Relaxed structures from a DFT study of these cases:
- Ge on Ga's site with added H near the interface of amorphous Al2O3 on amorphous InGa3Zn2O8
- Ge on Ga's site near the interface of amorphous Al2O3 on amorphous InGa3Zn2O8

They can include metastable forms and reference structures, such as a clean host or a free molecule. Learned potentials proposed many of the starting structures, and made any amorphous part.

A periodic cell (Al52Ga29GeIn10O158Zn20, charge +2, net moment 1 μB), relaxed in r2SCAN:
270
Lattice="11 0 0 0 11 0 0 0 25.3497" pbc="T T T"
O 7.859 9.381 0.212
Ga 8.33 3.93 0.299
O 0.281 9.92 0.289
In 2.511 3.91 0.448
Zn 7.544 0.323 0.666
Zn 3.594 0.682 0.7
O 5.569 7.228 0.678
Ga 9.582 9.101 0.936
Ga 5.525 5.25 0.952
Ga 3.443 7.366 1.017
O 8.967 5.487 1.139
O 5.797 3.2 1.206
O 3.676 5.487 1.157
O 1.524 7.747 1.202
In 0.005 6.206 1.265
O 8.987 2.832 1.634
O 2.997 2.294 1.684
Zn 10.933 2.88 1.723
O 3.299 10.088 1.722
O 0.371 0.999 1.787
Zn 1.44 9.72 1.917
O 8.989 10.563 2.126
O 6.278 0.354 2.166
O 0.813 4.471 2.32
O 9.872 7.804 2.333
Ga 6.042 2.094 2.616
O 6.011 5.527 2.779
Zn 8.311 6.404 2.768
O 3.946 7.822 2.794
O 7.264 8.007 3.07
Ga 10.282 0.381 3.173
Zn 8.709 3.653 3.321
Ga 5.637 7.296 3.352
Ga 3.865 9.859 3.446
Ga 2.828 2.008 3.464
In 7.297 10.022 3.453
O 0.381 9.84 3.616
O 4.652 2.545 3.863
Zn 4.785 4.577 3.887
O 0.953 6.719 3.861
O 7.272 2.443 3.956
Ga 10.717 8.077 3.967
O 2.876 0.336 4.13
Ga 1.279 4.817 4.078
O 10.008 1.88 4.283
O 8.728 5.245 4.306
Zn 2.795 7.138 4.314
O 5.434 9.768 4.395
O 1.761 2.95 4.584
O 3.125 5.218 4.681
O 8.679 10.685 4.918
O 2.967 8.902 5.049
Zn 1.621 10.333 5.135
Ga 8.319 1.523 5.224
O 5.206 7.223 5.179
Ga 5.503 2.449 5.555
O 5.912 4.263 5.616
O 10.079 8.015 5.66
O 0.538 4.714 5.828
Zn 10.705 2.932 5.87
Ga 4.639 8.85 5.968
O 6.665 1.147 6.127
In 7.82 4.986 6.211
Zn 4.816 5.843 6.396
O 8.763 2.876 6.507
In 2.459 3.856 6.517
Zn 10.756 6.329 6.607
O 4.057 2.42 6.732
In 9.148 9.585 6.689
O 0.613 10.297 6.73
O 4.558 10.424 7.012
O 7.121 9.161 7.218
Ga 6.336 10.808 7.387
O 0.965 2.487 7.456
O 9.182 5.763 7.488
O 1.325 7.047 7.533
Zn 1.528 0.634 7.736
O 3.664 5.069 7.75
O 6.306 5.993 7.67
O 4.248 8.022 7.79
Ga 0.872 8.755 7.812
O 8.864 0.268 8.06
Ga 4.444 1.883 8.439
In 8.043 2.216 8.49
O 10.122 8.896 8.503
Zn 2.918 6.705 8.635
O 6.125 1.145 8.713
In 6.231 7.822 8.744
Ga 3.881 9.747 8.687
O 3.139 0.699 8.879
Ga 5.457 4.791 8.927
O 2.069 9.419 9
O 7.138 3.988 9.101
Ga 0.377 2.738 9.228
Zn 8.8 5.139 9.256
O 9.664 3.236 9.543
O 0.264 0.865 9.715
O 4.507 3.264 9.656
O 5.506 9.661 9.655
Ga 9.598 10.919 9.768
O 1.631 3.961 9.851
Ga 9.517 7.893 9.921
O 4.859 6.253 9.993
O 7.813 7.221 9.961
O 10.212 6.259 10.286
Zn 1.923 0.013 10.354
O 8.216 0.999 10.546
Zn 6.302 0.228 10.572
Ga 3.102 3.321 10.814
O 2.42 6.858 10.79
O 9.75 9.458 10.994
In 0.769 5.368 11.218
O 3.031 9.815 11.36
O 2.458 1.748 11.519
In 9.14 2.595 11.662
Zn 7.687 6.272 11.711
Ge 4.213 6.412 11.67
O 5.305 1.048 12.037
O 3.59 4.702 12.032
Ga 2.172 8.371 11.973
O 10.984 3.522 12.07
O 8.187 4.475 12.123
O 5.862 6.884 12.329
Zn 3.666 0.21 12.549
O 10.26 1.041 12.795
Ga 1.033 1.532 12.756
Ga 9.755 9.071 12.828
O 8.363 7.817 12.908
O 3.463 7.452 13.02
O 0.576 8.293 12.965
O 0.716 5.616 13.301
Ga 6.175 1.872 13.39
O 1.926 0.031 13.475
Ga 6.622 8.233 13.493
O 8.019 2.114 13.603
O 5.984 3.682 13.656
O 6.5 10.028 13.744
Zn 4.124 4.133 13.788
Al 7.822 4.092 13.813
Al 0.149 4.042 13.851
O 1.36 2.756 14.032
Al 0.703 7.046 14.272
O 9.677 9.993 14.407
Ga 9.428 0.929 14.552
O 9.521 4.033 14.584
O 7.475 5.61 14.768
Al 3.733 7.49 14.892
O 4.182 5.692 15.031
O 5.503 1.36 15.098
O 5.744 7.601 15.067
O 3.351 9.302 15.08
Al 1.984 10.47 15.118
O 2.073 6.81 15.299
O 10.312 7.271 15.286
Al 6.459 10.839 15.285
O 3.298 3.413 15.502
Al 5.866 5.769 15.618
Al 8.761 6.48 15.707
Al 1.485 2.483 15.808
O 0.817 4.277 15.847
Al 2.517 5.108 15.846
O 8.06 0.357 15.882
O 10.538 1.89 15.864
Al 9.944 8.986 15.913
O 2.314 0.927 16.044
O 0.668 9.652 16.035
O 8.273 8.205 16.081
Al 4.801 2.682 16.166
Al 9.836 3.558 16.365
O 5.838 4.11 16.469
O 5.74 9.801 16.493
Al 6.6 8.215 16.709
Al 4.069 9.38 16.714
O 8.144 2.861 16.949
O 9.009 5.18 16.926
O 4.058 7.654 16.976
O 6.69 6.378 17.165
Al 7.349 4.399 17.362
Al 8.038 1.195 17.451
O 2.624 5.279 17.591
O 4.377 1.947 17.672
O 2.948 10.191 17.684
O 1.604 2.562 17.754
Al 1.175 9.628 17.772
Al 2.747 1.028 17.922
Al 2.891 6.957 18.104
O 10.256 9.121 18.138
O 10.388 3.476 18.185
O 1.461 7.963 18.24
O 6.608 0.618 18.308
Al 1.247 4.326 18.338
O 6.895 8.55 18.435
O 9.414 0.801 18.498
Al 10.981 1.801 18.534
O 0.963 0.217 18.584
O 0.196 5.745 18.573
Al 9.536 5.08 18.919
Al 7.313 6.844 18.901
Al 10.813 7.45 18.956
O 7.547 4.801 19.078
O 9.055 6.877 19.058
Al 5.215 1.587 19.229
Al 6.442 10.089 19.328
Al 9.511 10.233 19.371
O 3.453 0.958 19.677
O 3.532 6.753 19.729
O 4.839 9.321 19.732
O 1.939 4.23 20.062
O 6.072 6.498 20.144
O 0.53 1.903 20.244
O 6.075 2.888 20.178
O 7.993 9.983 20.247
Al 1.056 0.156 20.476
Al 6.236 4.686 20.54
O 5.765 0.445 20.586
O 9.859 4.747 20.647
Al 4.858 7.755 20.584
O 2.184 9.744 20.602
O 0.226 7.514 20.691
Al 3.864 10.507 20.676
Al 2.995 5.466 20.803
O 10.489 10.354 20.804
Al 1.369 3.021 21.251
O 4.447 4.606 21.365
Al 0.104 5.84 21.528
Al 1.772 8.168 21.545
Al 6.681 1.736 21.558
O 6.39 8.461 21.761
O 1.862 6.247 21.904
O 3.664 8.148 21.885
O 8.365 2.384 21.967
O 7.28 4.894 22.036
Al 7.727 9.662 21.965
Al 8.965 4.238 22.105
O 1.092 0.433 22.27
O 2.759 2.479 22.268
O 0.442 3.963 22.389
O 3.975 10.938 22.483
Al 10.71 10.234 22.631
Al 4.216 3.414 22.673
O 7.068 0.131 22.76
O 9.85 5.99 22.811
O 9.187 9.094 22.779
O 5.698 2.467 22.864
O 0.894 8.855 23.049
Al 2.558 0.851 23.054
O 5.067 6.342 23.416
Al 6.66 5.767 23.451
Al 4.258 7.847 23.49
Al 5.433 10.837 23.515
Al 8.788 1.783 23.595
Al 9.335 7.474 23.572
O 10.072 0.581 23.922
O 9.329 3.622 23.955
O 7.661 7.112 24.045
O 5.52 9.1 23.974
Al 0.108 3.993 24.084
O 4.104 3.499 24.44
O 2.965 8.049 24.647
O 2.163 0.571 24.71
Al 5.749 2.59 24.777
O 6.712 4.61 24.845
Al 1.131 8.419 24.8
O 5.174 0.845 24.923
O 7.573 1.947 24.882
O 0.973 5.206 24.992
O 10.35 7.717 25.003
O 0.592 2.636 25.116
Al 6.664 8.202 25.054
Al 0.471 0.78 25.273

A periodic cell (Al52Ga29GeIn10O158Zn20, charge +1), relaxed in HSE06:
270
Lattice="11 0 0 0 11 0 0 0 25.3497" pbc="T T T"
Ga 8.366 3.924 0.209
O 7.851 9.364 0.22
O 0.268 9.896 0.27
In 2.534 3.897 0.392
Zn 7.503 0.305 0.698
Zn 3.579 0.689 0.673
O 5.607 7.191 0.7
Ga 9.571 9.088 0.913
Ga 5.542 5.242 0.952
Ga 3.437 7.33 0.981
O 3.683 5.462 1.123
O 8.933 5.48 1.143
O 5.784 3.194 1.199
In 10.963 6.189 1.224
O 1.508 7.712 1.173
O 8.993 2.847 1.581
Zn 10.945 2.884 1.64
O 0.34 0.993 1.722
O 2.961 2.314 1.68
O 3.269 10.134 1.756
Zn 1.429 9.686 1.879
O 8.964 10.54 2.141
O 6.274 0.38 2.216
O 9.862 7.801 2.314
O 0.715 4.494 2.356
Ga 6.04 2.127 2.629
Zn 8.288 6.429 2.749
O 5.975 5.529 2.797
O 3.919 7.816 2.756
Ga 10.278 0.395 3.109
O 7.235 8.008 3.119
Zn 8.702 3.692 3.239
Ga 5.598 7.305 3.337
Ga 2.813 2.042 3.465
Ga 3.834 9.906 3.464
In 7.272 10.016 3.472
O 0.359 9.85 3.583
O 7.277 2.503 3.946
O 4.641 2.582 3.872
Zn 4.744 4.615 3.913
O 0.923 6.746 3.913
Ga 10.684 8.098 3.951
Ga 1.23 4.84 4.088
O 2.861 0.385 4.158
O 9.999 1.831 4.279
O 8.716 5.25 4.282
Zn 2.777 7.154 4.286
O 5.401 9.758 4.395
O 1.74 2.974 4.59
O 3.078 5.228 4.696
O 2.929 8.933 5.014
O 8.581 10.697 4.962
Zn 1.571 10.355 5.106
Ga 8.293 1.543 5.196
O 5.121 7.228 5.171
Ga 5.461 2.503 5.574
O 10.002 8.052 5.627
O 5.897 4.308 5.653
Zn 10.725 2.89 5.844
O 0.497 4.71 5.837
Ga 4.574 8.856 5.962
O 6.622 1.201 6.111
In 7.831 4.945 6.157
O 8.756 2.867 6.5
In 2.427 3.901 6.526
Zn 4.802 5.89 6.461
Zn 10.702 6.361 6.557
In 9.106 9.611 6.701
O 0.562 10.321 6.703
O 4.04 2.489 6.764
O 4.507 10.438 6.988
O 7.082 9.222 7.238
Ga 6.27 10.853 7.34
O 0.966 2.491 7.465
O 9.122 5.775 7.454
O 1.271 7.088 7.47
Zn 1.5 0.615 7.771
O 3.604 5.118 7.784
O 6.253 6.048 7.761
O 4.187 8.047 7.81
Ga 0.824 8.781 7.785
O 8.888 0.285 8.1
Ga 4.433 1.94 8.466
In 8.038 2.214 8.49
O 10.081 8.861 8.48
O 6.111 1.17 8.696
Zn 2.785 6.717 8.688
Ga 3.839 9.788 8.671
In 6.181 7.9 8.754
O 3.145 0.746 8.893
O 2.013 9.537 8.919
Ga 5.425 4.844 8.977
O 7.098 3.981 9.072
Ga 0.37 2.744 9.227
Zn 8.756 5.095 9.195
O 9.652 3.234 9.538
O 0.264 0.891 9.734
O 4.478 3.318 9.682
O 5.44 9.711 9.651
Ga 9.603 10.957 9.808
O 1.586 3.974 9.893
Ga 9.439 7.942 9.92
O 7.703 7.43 10.048
O 4.808 6.293 10.11
Zn 1.938 0.057 10.378
O 9.932 6.24 10.406
Zn 6.294 0.244 10.561
O 8.216 1.019 10.573
O 1.994 6.889 10.608
Ga 3.068 3.37 10.844
O 9.797 9.484 11.003
In 0.613 5.39 11.2
O 2.97 9.773 11.346
O 2.472 1.771 11.537
In 9.161 2.578 11.701
Zn 7.938 6.286 11.723
Ge 4.512 6.317 11.839
Ga 2.162 8.251 11.846
O 5.338 0.987 12.089
O 10.967 3.536 12.092
O 3.687 4.699 12.077
O 8.189 4.426 12.153
Zn 3.702 0.11 12.548
O 6.082 6.769 12.48
O 10.316 1.035 12.824
Ga 1.089 1.516 12.807
Ga 9.864 9.102 12.85
O 3.552 7.407 12.893
O 8.502 7.818 12.959
O 0.639 8.308 12.99
O 0.646 5.639 13.292
Ga 6.218 1.817 13.43
O 1.996 0.04 13.514
O 8.057 2.073 13.629
Ga 6.793 8.204 13.604
O 6.02 3.626 13.701
Zn 4.157 4.069 13.833
Al 7.842 4.068 13.845
O 6.586 9.992 13.803
Al 0.164 4.051 13.871
O 1.404 2.787 14.033
Al 0.715 7.051 14.279
O 9.722 9.995 14.445
Ga 9.466 0.919 14.585
O 9.54 4.011 14.609
O 7.518 5.592 14.801
Al 3.79 7.479 14.891
O 4.239 5.684 15.018
O 5.547 1.326 15.136
O 5.794 7.585 15.102
O 3.429 9.282 15.073
Al 2.057 10.457 15.15
O 2.133 6.79 15.226
O 10.359 7.264 15.344
Al 6.512 10.81 15.337
O 3.342 3.411 15.529
Al 5.91 5.761 15.647
Al 8.803 6.465 15.746
Al 1.512 2.497 15.815
O 0.863 4.291 15.836
O 8.1 0.35 15.922
O 10.582 1.9 15.864
Al 2.556 5.113 15.852
O 2.34 0.944 16.043
Al 9.991 8.979 15.96
O 0.726 9.634 16.024
O 8.302 8.192 16.083
Al 4.845 2.667 16.189
Al 9.851 3.54 16.388
O 5.872 4.102 16.495
O 5.79 9.765 16.531
Al 4.122 9.345 16.74
Al 6.653 8.192 16.767
O 9.047 5.161 16.943
O 8.166 2.849 16.969
O 4.073 7.62 16.968
O 6.742 6.358 17.189
Al 7.388 4.395 17.384
Al 8.051 1.187 17.49
O 2.646 5.293 17.591
O 2.955 10.184 17.62
O 4.401 1.922 17.675
O 1.64 2.568 17.756
Al 1.209 9.616 17.76
Al 2.772 1.014 17.914
Al 2.928 6.959 18.141
O 10.275 9.116 18.081
O 10.427 3.468 18.188
O 1.48 7.951 18.226
O 6.629 0.591 18.341
Al 1.286 4.327 18.351
O 9.473 0.817 18.47
Al 0.029 1.802 18.527
O 6.941 8.511 18.489
O 0.999 0.211 18.567
O 0.22 5.724 18.59
Al 9.566 5.054 18.955
Al 7.346 6.809 18.955
Al 10.844 7.428 18.955
O 7.605 4.772 19.096
O 9.093 6.856 19.074
Al 5.231 1.527 19.221
Al 9.567 10.254 19.332
Al 6.471 10.031 19.425
O 4.793 9.344 19.609
O 3.484 0.916 19.667
O 3.559 6.781 19.756
O 6.057 2.889 20.137
O 1.986 4.241 20.065
O 6.051 6.422 20.103
O 0.584 1.898 20.235
O 8.079 10.102 20.215
Al 1.095 0.15 20.465
Al 6.229 4.679 20.538
O 5.8 0.44 20.629
Al 4.996 7.827 20.609
O 2.193 9.731 20.583
O 9.879 4.694 20.676
O 0.277 7.49 20.672
Al 3.871 10.45 20.672
Al 3.04 5.491 20.819
O 10.552 10.319 20.755
Al 1.405 3.029 21.242
O 4.459 4.585 21.39
Al 6.668 1.793 21.487
Al 0.139 5.821 21.534
Al 1.815 8.147 21.525
O 6.352 8.634 21.52
O 1.897 6.253 21.915
O 3.688 8.2 21.862
Al 7.714 9.588 21.876
O 8.341 2.345 21.969
O 7.272 4.869 22.034
Al 8.955 4.206 22.139
O 1.1 0.402 22.26
O 2.775 2.438 22.25
O 0.519 3.989 22.387
O 4.001 10.924 22.478
Al 10.722 10.178 22.576
Al 4.223 3.369 22.654
O 9.192 9.06 22.705
O 7.199 0.11 22.835
O 5.707 2.43 22.845
O 9.876 6.03 22.766
Al 2.569 0.813 23.035
O 0.905 8.826 23.029
Al 6.653 5.769 23.437
O 5.09 6.409 23.407
Al 8.535 1.371 23.463
Al 9.332 7.476 23.533
Al 4.287 7.92 23.469
Al 5.465 10.818 23.51
O 10.034 0.48 23.86
O 9.328 3.76 23.931
O 7.658 7.119 24.014
Al 0.092 3.969 24.057
O 5.472 9.147 24.105
O 4.113 3.475 24.412
O 2.964 8.029 24.632
O 2.152 0.546 24.688
Al 5.766 2.588 24.768
O 6.694 4.591 24.826
Al 1.126 8.393 24.773
O 5.179 0.853 24.911
O 7.58 1.91 24.863
O 0.967 5.148 25.013
O 10.338 7.707 24.979
Al 6.648 8.192 25.038
O 0.575 2.595 25.055
Al 0.441 0.752 25.207

A periodic cell (Al52Ga29GeIn10O158Zn20, charge +1), relaxed in HSE06:
270
Lattice="11 0 0 0 11 0 0 0 25.3497" pbc="T T T"
Ga 8.361 3.93 0.216
O 7.856 9.359 0.226
O 0.268 9.898 0.277
In 2.526 3.898 0.399
Zn 7.514 0.297 0.687
Zn 3.575 0.687 0.665
O 5.606 7.196 0.71
Ga 5.537 5.238 0.938
Ga 9.576 9.081 0.924
Ga 3.437 7.334 0.973
O 3.682 5.466 1.12
O 8.943 5.484 1.143
O 5.785 3.182 1.195
In 10.971 6.188 1.222
O 1.509 7.714 1.171
O 8.976 2.852 1.594
O 0.341 0.995 1.732
O 2.963 2.308 1.674
Zn 10.928 2.883 1.651
O 3.274 10.134 1.75
Zn 1.435 9.687 1.881
O 8.979 10.534 2.147
O 6.281 0.352 2.197
O 0.731 4.488 2.346
O 9.879 7.795 2.33
Ga 6.049 2.097 2.612
O 3.932 7.825 2.745
O 5.99 5.512 2.775
Zn 8.308 6.418 2.76
Ga 10.292 0.385 3.124
O 7.251 8.001 3.107
Zn 8.674 3.68 3.26
Ga 5.615 7.29 3.295
Ga 2.822 2.021 3.455
Ga 3.853 9.895 3.454
In 7.292 10.008 3.468
O 0.378 9.843 3.596
O 7.279 2.449 3.948
O 4.654 2.549 3.858
Zn 4.773 4.577 3.888
O 0.959 6.739 3.906
Ga 10.717 8.084 3.961
Ga 1.258 4.834 4.075
O 2.874 0.367 4.156
O 10.014 1.822 4.293
O 8.708 5.239 4.297
Zn 2.816 7.141 4.278
O 5.421 9.771 4.391
O 1.758 2.962 4.579
O 3.11 5.211 4.671
O 2.961 8.916 5.019
O 8.611 10.67 4.966
O 5.147 7.22 5.134
Zn 1.6 10.328 5.115
Ga 8.317 1.52 5.21
Ga 5.491 2.46 5.553
O 5.92 4.266 5.622
O 10.076 8.043 5.657
O 0.537 4.712 5.829
Zn 10.717 2.92 5.853
Ga 4.619 8.849 5.944
O 6.656 1.175 6.131
In 7.834 4.955 6.191
Zn 4.84 5.854 6.395
O 8.77 2.861 6.502
In 2.46 3.867 6.495
Zn 10.757 6.343 6.598
O 4.059 2.438 6.739
In 9.142 9.589 6.708
O 0.639 10.301 6.742
O 4.561 10.416 7.001
O 7.13 9.182 7.257
Ga 6.328 10.822 7.365
O 0.977 2.508 7.471
O 9.174 5.748 7.463
O 1.306 7.063 7.563
Zn 1.524 0.652 7.75
O 3.659 5.073 7.731
O 6.302 6.008 7.685
O 4.253 8.027 7.775
Ga 0.871 8.774 7.836
O 8.885 0.277 8.086
Ga 4.45 1.896 8.442
In 8.055 2.215 8.493
O 10.12 8.897 8.514
Zn 2.922 6.706 8.615
O 6.128 1.144 8.709
In 6.228 7.834 8.748
Ga 3.889 9.751 8.671
O 3.155 0.702 8.873
Ga 5.454 4.804 8.932
O 2.087 9.426 9.007
O 7.131 3.981 9.069
Ga 0.38 2.751 9.238
Zn 8.801 5.144 9.235
O 9.664 3.237 9.55
O 0.278 0.875 9.717
O 4.489 3.278 9.654
O 5.492 9.658 9.661
Ga 9.609 10.94 9.794
O 1.619 3.966 9.897
Ga 9.507 7.907 9.936
O 4.843 6.255 10.005
O 7.808 7.225 9.962
O 10.207 6.273 10.29
Zn 1.954 0.03 10.36
Zn 6.303 0.238 10.571
O 8.231 1.019 10.562
Ga 3.1 3.329 10.836
O 2.418 6.851 10.835
O 9.742 9.467 11.012
In 0.74 5.378 11.242
O 3.006 9.811 11.395
O 2.461 1.75 11.538
In 9.152 2.605 11.688
Zn 7.672 6.283 11.73
Ge 4.201 6.416 11.683
O 3.622 4.7 12.047
Ga 2.175 8.36 12.014
O 5.328 1.039 12.063
O 10.961 3.556 12.093
O 8.169 4.473 12.135
O 5.849 6.902 12.334
Zn 3.696 0.18 12.576
O 10.29 1.053 12.818
Ga 1.067 1.507 12.808
O 8.349 7.835 12.913
Ga 9.754 9.069 12.854
O 3.473 7.451 13.046
O 0.569 8.289 12.984
O 0.709 5.628 13.315
Ga 6.197 1.859 13.42
O 1.969 0.03 13.526
Ga 6.615 8.233 13.523
O 8.037 2.106 13.606
O 6.004 3.665 13.689
Al 7.83 4.097 13.83
Zn 4.156 4.154 13.811
O 6.488 10.025 13.777
Al 0.153 4.05 13.874
O 1.378 2.774 14.035
Al 0.701 7.047 14.299
O 9.677 9.997 14.428
Ga 9.437 0.935 14.571
O 9.522 4.034 14.595
O 7.482 5.616 14.781
Al 3.745 7.494 14.933
O 5.513 1.356 15.119
O 4.197 5.7 15.059
O 5.76 7.598 15.096
O 3.391 9.302 15.117
Al 2.028 10.47 15.173
O 2.082 6.809 15.305
O 10.307 7.275 15.303
Al 6.462 10.83 15.319
O 3.313 3.427 15.515
Al 5.881 5.777 15.648
Al 8.755 6.487 15.742
Al 1.491 2.506 15.816
O 0.832 4.291 15.837
O 8.059 0.369 15.895
O 10.55 1.909 15.855
Al 2.528 5.117 15.868
Al 9.957 8.99 15.943
O 0.682 9.652 16.032
O 2.316 0.958 16.054
O 8.284 8.214 16.103
Al 4.81 2.689 16.182
Al 9.833 3.558 16.38
O 5.85 4.115 16.491
O 5.761 9.786 16.527
Al 6.627 8.213 16.757
Al 4.096 9.363 16.773
O 9.021 5.174 16.929
O 8.147 2.859 16.958
O 4.06 7.636 16.991
O 6.728 6.375 17.176
Al 7.368 4.401 17.377
Al 8.027 1.196 17.473
O 2.623 5.291 17.608
O 2.919 10.2 17.642
O 4.378 1.937 17.671
O 1.612 2.579 17.762
Al 1.172 9.625 17.773
Al 2.746 1.03 17.922
Al 2.902 6.963 18.146
O 10.259 9.124 18.104
O 10.398 3.479 18.188
O 1.458 7.96 18.231
O 6.608 0.604 18.334
Al 1.261 4.334 18.366
O 9.444 0.824 18.463
Al 10.999 1.814 18.534
O 6.91 8.525 18.483
O 0.967 0.224 18.576
O 0.196 5.734 18.594
Al 7.323 6.825 18.945
Al 9.541 5.064 18.958
Al 10.821 7.439 18.962
O 7.585 4.782 19.088
O 9.069 6.866 19.076
Al 5.213 1.543 19.217
Al 9.546 10.267 19.337
Al 6.451 10.047 19.419
O 4.774 9.358 19.609
O 3.465 0.934 19.67
O 3.537 6.79 19.76
O 6.041 2.901 20.135
O 1.966 4.249 20.075
O 6.032 6.432 20.097
O 0.559 1.911 20.24
O 8.056 10.105 20.215
Al 1.071 0.162 20.471
Al 6.215 4.691 20.535
O 5.785 0.453 20.624
Al 4.977 7.837 20.605
O 2.172 9.743 20.587
O 9.861 4.704 20.678
O 0.259 7.498 20.678
Al 3.85 10.463 20.67
Al 3.023 5.499 20.824
O 10.525 10.337 20.765
Al 1.389 3.033 21.25
O 4.445 4.596 21.394
Al 6.655 1.804 21.483
Al 0.123 5.828 21.536
Al 1.8 8.154 21.528
O 6.33 8.637 21.527
O 1.879 6.26 21.921
O 3.673 8.204 21.862
Al 7.698 9.588 21.875
O 8.329 2.351 21.969
O 7.26 4.877 22.033
Al 8.945 4.212 22.143
O 1.085 0.414 22.264
O 2.763 2.447 22.257
O 0.497 3.991 22.391
O 3.988 10.929 22.476
Al 10.706 10.186 22.582
Al 4.213 3.378 22.659
O 9.177 9.063 22.707
O 7.188 0.112 22.832
O 5.698 2.439 22.843
O 9.862 6.035 22.771
Al 2.557 0.82 23.036
O 0.893 8.836 23.032
Al 6.646 5.774 23.438
O 5.081 6.412 23.42
Al 8.524 1.372 23.459
Al 9.323 7.482 23.538
Al 4.282 7.926 23.465
Al 5.456 10.819 23.504
O 10.022 0.48 23.867
O 9.315 3.764 23.936
O 7.65 7.122 24.017
Al 0.081 3.969 24.063
O 5.468 9.151 24.109
O 4.107 3.48 24.417
O 2.96 8.038 24.628
O 2.142 0.551 24.689
Al 5.76 2.583 24.766
O 6.691 4.595 24.827
Al 1.123 8.4 24.773
O 5.169 0.854 24.902
O 7.575 1.907 24.863
O 0.966 5.149 25.008
O 10.334 7.71 24.984
Al 6.644 8.196 25.043
O 0.557 2.596 25.064
Al 0.433 0.754 25.215
